Relaxed structures: P63/mmc BN(0001) on P63mc MgTe(10-10)

13 cells of BN(0001) on 2 of MgTe(10-10), with [2-750] along [1-21-3]; the film is strained by +1.0% and −4.8% in the plane and −0.9% along its normal. The learned potential PET-MAD placed the film on the substrate, for up to three pairs of terminations. DFT then relaxed up to 6 Å on each side of the interface, with the rest of the substrate held and the rest of the film rigid, and the same atoms of each slab alone.

The interface (78 B, 20 Mg, 78 N and 20 Te atoms), relaxed in r2SCAN+rVV10:
196
Lattice="4.5544 7.4361 0 -4.5544 7.4361 0 0 0 50.4" pbc="T T F"
Te -0.002 4.424 6.708
Te -0.002 11.861 6.708
Mg 0.001 6.939 7.568
Mg 0.001 14.375 7.568
Mg -2.278 3.749 8.131
Mg 2.276 3.749 8.131
Te -2.275 8.317 8.265
Te 2.28 8.317 8.265
Te -2.277 4.636 10.835
Te 2.277 4.636 10.835
Mg -2.279 7.42 10.927
Mg 2.276 7.42 10.927
Te 0 0.947 12.18
Mg 0 3.738 12.18
Te 0 8.383 12.18
Mg 0 11.174 12.18
Mg 0 0.02 14.81
Te 0 4.665 14.81
Mg 0 7.456 14.81
Te 0 12.101 14.81
Mg -2.277 3.738 16.125
Mg 2.277 3.738 16.125
Te -2.277 8.383 16.125
Te 2.277 8.383 16.125
Te -2.277 4.665 18.754
Te 2.277 4.665 18.754
Mg -2.277 7.456 18.754
Mg 2.277 7.456 18.754
Te -0.002 0.955 20.023
Te 0.002 8.396 20.015
Mg 0.024 3.746 20.081
Mg -0.028 11.187 20.082
Mg -0.022 7.49 22.646
Mg 0.008 0.035 22.653
Te 0.036 4.649 22.766
Te -0.096 12.067 22.77
Mg 2.254 10.779 23.299
Te -2.285 8.201 23.997
Te 2.271 8.201 23.979
Mg -2.322 10.901 24.028
N 2.076 3.96 26.489
B 0.665 4.36 26.685
N -0.025 12.006 26.7
B -1.415 12.38 26.742
N -0.384 3.395 26.81
N -2.131 5.156 26.78
B -1.776 3.787 26.855
N 0.322 5.718 26.881
B 0.332 10.654 26.947
B 1.031 12.96 26.904
B -1.074 6.089 27.03
B -2.124 10.073 26.993
N 2.771 6.256 27.109
N 1.72 10.284 27.066
B -0.025 2.078 27.207
B 1.378 6.645 27.165
N -0.735 9.724 27.167
N -3.885 6.838 27.283
B 3.831 7.209 27.32
B 2.079 8.94 27.346
N -3.179 9.175 27.345
N -1.431 7.402 27.437
B -2.82 7.795 27.39
B -0.373 8.366 27.401
N 1.019 7.983 27.48
N 3.474 8.576 27.459
N -1.728 4.543 30.245
N -2.08 10.812 30.225
N 0.374 11.395 30.205
N 0.022 2.802 30.337
B -0.337 4.165 30.276
B 2.116 4.738 30.333
N 0.725 5.116 30.349
B -0.687 10.445 30.325
B 1.765 11.023 30.278
B 1.415 2.438 30.422
B 0.014 12.742 30.437
N 3.177 5.673 30.511
B -2.088 5.874 30.548
N 2.125 9.676 30.48
B -1.037 1.871 30.554
N -0.327 9.112 30.606
N -3.479 6.233 30.657
B 0.364 6.445 30.653
B 2.816 7.017 30.738
B -1.389 8.166 30.734
N -2.778 8.545 30.724
B 1.064 8.739 30.663
N -1.027 6.804 30.764
N 1.426 7.385 30.817
B -3.84 7.592 30.766
N 3.879 7.968 30.806
N -1.091 1.943 33.858
N 1.361 2.515 33.858
B -0.027 2.881 33.858
N -0.39 4.231 33.858
B -1.779 4.597 33.858
N 2.062 4.803 33.858
B 0.673 5.169 33.858
B 3.126 5.741 33.858
N -2.142 5.947 33.858
B -3.531 6.313 33.858
N 0.31 6.519 33.858
B -1.078 6.885 33.858
N 2.763 7.091 33.858
B 1.374 7.457 33.858
N -3.894 7.663 33.858
B 3.826 8.029 33.858
N -1.441 8.235 33.858
B -2.83 8.601 33.858
N 1.011 8.807 33.858
B -0.378 9.173 33.858
B 2.075 9.745 33.858
N -0.741 10.523 33.858
B -2.129 10.889 33.858
N 1.712 11.095 33.858
B 0.323 11.461 33.858
N -0.04 12.811 33.858
B -1.091 1.939 37.066
B 1.361 2.511 37.066
N -0.028 2.876 37.065
B -0.391 4.227 37.066
N -1.779 4.592 37.065
B 2.062 4.799 37.066
N 0.673 5.164 37.065
N 3.125 5.736 37.065
B -2.143 5.943 37.066
N -3.531 6.308 37.065
B 0.31 6.515 37.066
N -1.079 6.88 37.065
B 2.762 7.087 37.066
N 1.374 7.452 37.065
B -3.894 7.659 37.066
N 3.826 8.024 37.065
B -1.442 8.231 37.066
N -2.83 8.596 37.065
B 1.01 8.803 37.066
N -0.378 9.168 37.065
N 2.074 9.74 37.065
B -0.741 10.519 37.066
N -2.13 10.884 37.065
B 1.711 11.091 37.066
N 0.323 11.457 37.065
B -0.04 12.807 37.066
N -1.099 1.969 40.356
N 1.353 2.541 40.356
B -0.035 2.906 40.355
N -0.399 4.257 40.356
B -1.787 4.622 40.355
N 2.054 4.829 40.356
B 0.665 5.194 40.355
B 3.118 5.766 40.355
N -2.15 5.973 40.356
B -3.539 6.338 40.355
N 0.302 6.545 40.356
B -1.086 6.91 40.355
N 2.754 7.117 40.356
B 1.366 7.482 40.355
N -3.902 7.689 40.356
B 3.818 8.054 40.355
N -1.45 8.261 40.356
B -2.838 8.626 40.355
N 1.003 8.833 40.356
B -0.386 9.198 40.355
B 2.067 9.77 40.355
N -0.749 10.549 40.356
B -2.137 10.914 40.355
N 1.703 11.121 40.356
B 0.315 11.486 40.355
N -0.048 12.837 40.356
B -1.059 1.92 43.655
B 1.394 2.492 43.655
N 0.005 2.858 43.652
B -0.358 4.208 43.655
N -1.747 4.574 43.652
B 2.094 4.78 43.655
N 0.705 5.146 43.652
N 3.158 5.718 43.652
B -2.11 5.924 43.655
N -3.499 6.29 43.652
B 0.343 6.496 43.655
N -1.046 6.862 43.652
B 2.795 7.068 43.655
N 1.406 7.434 43.652
B -3.861 7.64 43.655
N 3.858 8.006 43.652
B -1.409 8.212 43.655
N -2.798 8.578 43.652
B 1.043 8.784 43.655
N -0.346 9.15 43.652
N 2.107 9.722 43.652
B -0.708 10.501 43.655
N -2.097 10.866 43.652
B 1.744 11.072 43.655
N 0.355 11.438 43.652
B -0.008 12.789 43.655

The strained slab of P63/mmc BN(0001) alone (78 B and 78 N atoms), relaxed in r2SCAN+rVV10:
156
Lattice="4.5544 7.4361 0 -4.5544 7.4361 0 0 0 30.24" pbc="T T F"
N 2.103 4.211 6.69
B 0.713 4.589 6.738
N -2.1 5.38 6.735
N 0.002 12.233 6.675
N -0.349 3.634 6.778
B -1.74 4.014 6.774
B -1.39 12.601 6.767
B -3.493 5.739 6.852
N 0.353 5.949 6.855
N 1.754 10.504 6.916
B 0.362 10.879 6.86
B -1.04 6.309 6.969
N 2.804 6.506 7.016
B -2.091 10.311 6.977
B 0.011 2.308 7.104
B 1.412 6.876 7.094
N -0.698 9.944 7.067
N -3.853 7.065 7.177
B 3.865 7.443 7.203
B 2.113 9.172 7.212
N -3.15 9.381 7.205
N -1.401 7.637 7.293
B -2.791 8.017 7.268
N 1.053 8.221 7.337
B -0.339 8.595 7.27
N 3.506 8.806 7.305
N 0.362 11.38 10.138
B -0.349 4.151 10.199
N -1.739 4.526 10.163
B 2.104 4.724 10.246
N -2.09 10.799 10.181
B 1.753 11.01 10.205
N 0.012 2.792 10.277
N 0.714 5.1 10.254
B -0.699 10.434 10.263
B 0.002 12.729 10.334
B 1.403 2.427 10.358
N 3.166 5.662 10.391
B -2.1 5.861 10.437
N 2.114 9.664 10.398
B -1.049 1.859 10.466
N -3.491 6.222 10.532
B 0.353 6.432 10.534
N -0.338 9.098 10.52
N -1.038 6.791 10.635
B 2.804 7.004 10.611
B -3.852 7.578 10.646
B -1.4 8.153 10.627
N -2.789 8.529 10.623
B 1.053 8.726 10.562
N 1.414 7.371 10.688
N 3.867 7.952 10.684
N -1.071 1.906 13.772
N 1.382 2.478 13.772
B -0.007 2.843 13.772
N -0.37 4.194 13.772
B -1.759 4.559 13.772
N 2.082 4.766 13.772
B 0.694 5.131 13.772
B 3.146 5.704 13.772
N -2.122 5.91 13.772
B -3.51 6.276 13.772
N 0.331 6.482 13.772
B -1.058 6.848 13.772
N 2.783 7.054 13.772
B 1.394 7.42 13.772
N -3.873 7.626 13.772
B 3.847 7.992 13.772
N -1.421 8.198 13.772
B -2.81 8.564 13.772
N 1.031 8.77 13.772
B -0.357 9.136 13.772
B 2.095 9.707 13.772
N -0.72 10.486 13.772
B -2.109 10.852 13.772
N 1.732 11.058 13.772
B 0.343 11.424 13.772
N -0.02 12.774 13.772
B -1.071 1.902 16.979
B 1.381 2.474 16.979
N -0.007 2.839 16.979
B -0.37 4.19 16.979
N -1.759 4.555 16.979
B 2.082 4.762 16.979
N 0.693 5.127 16.979
N 3.146 5.699 16.979
B -2.122 5.906 16.979
N -3.511 6.271 16.979
B 0.33 6.478 16.979
N -1.058 6.843 16.979
B 2.783 7.05 16.979
N 1.394 7.415 16.979
B -3.874 7.622 16.979
N 3.846 7.987 16.979
B -1.421 8.194 16.979
N -2.81 8.559 16.979
B 1.031 8.766 16.979
N -0.358 9.131 16.979
N 2.095 9.703 16.979
B -0.721 10.482 16.979
N -2.109 10.847 16.979
B 1.732 11.054 16.979
N 0.343 11.419 16.979
B -0.02 12.77 16.979
N -1.079 1.932 20.27
N 1.373 2.503 20.27
B -0.015 2.869 20.269
N -0.378 4.22 20.27
B -1.767 4.585 20.269
N 2.074 4.792 20.27
B 0.686 5.157 20.269
B 3.138 5.729 20.269
N -2.13 5.936 20.27
B -3.518 6.301 20.269
N 0.322 6.508 20.27
B -1.066 6.873 20.269
N 2.775 7.08 20.27
B 1.386 7.445 20.269
N -3.882 7.652 20.27
B 3.839 8.017 20.269
N -1.429 8.224 20.27
B -2.818 8.589 20.269
N 1.023 8.796 20.27
B -0.365 9.161 20.269
B 2.087 9.733 20.269
N -0.729 10.512 20.27
B -2.117 10.877 20.269
N 1.724 11.084 20.27
B 0.335 11.449 20.269
N -0.028 12.8 20.27
B -1.038 1.883 23.568
B 1.414 2.455 23.568
N 0.025 2.821 23.565
B -0.338 4.171 23.568
N -1.727 4.537 23.565
B 2.115 4.743 23.568
N 0.726 5.109 23.565
N 3.178 5.681 23.565
B -2.089 5.887 23.568
N -3.478 6.253 23.565
B 0.363 6.459 23.568
N -1.026 6.825 23.565
B 2.815 7.031 23.568
N 1.426 7.397 23.565
B -3.841 7.603 23.568
N 3.879 7.969 23.565
B -1.389 8.175 23.568
N -2.778 8.541 23.565
B 1.064 8.747 23.568
N -0.325 9.113 23.565
N 2.127 9.685 23.565
B -0.688 10.463 23.568
N -2.077 10.829 23.565
B 1.764 11.035 23.568
N 0.376 11.401 23.565
B 0.013 12.751 23.568
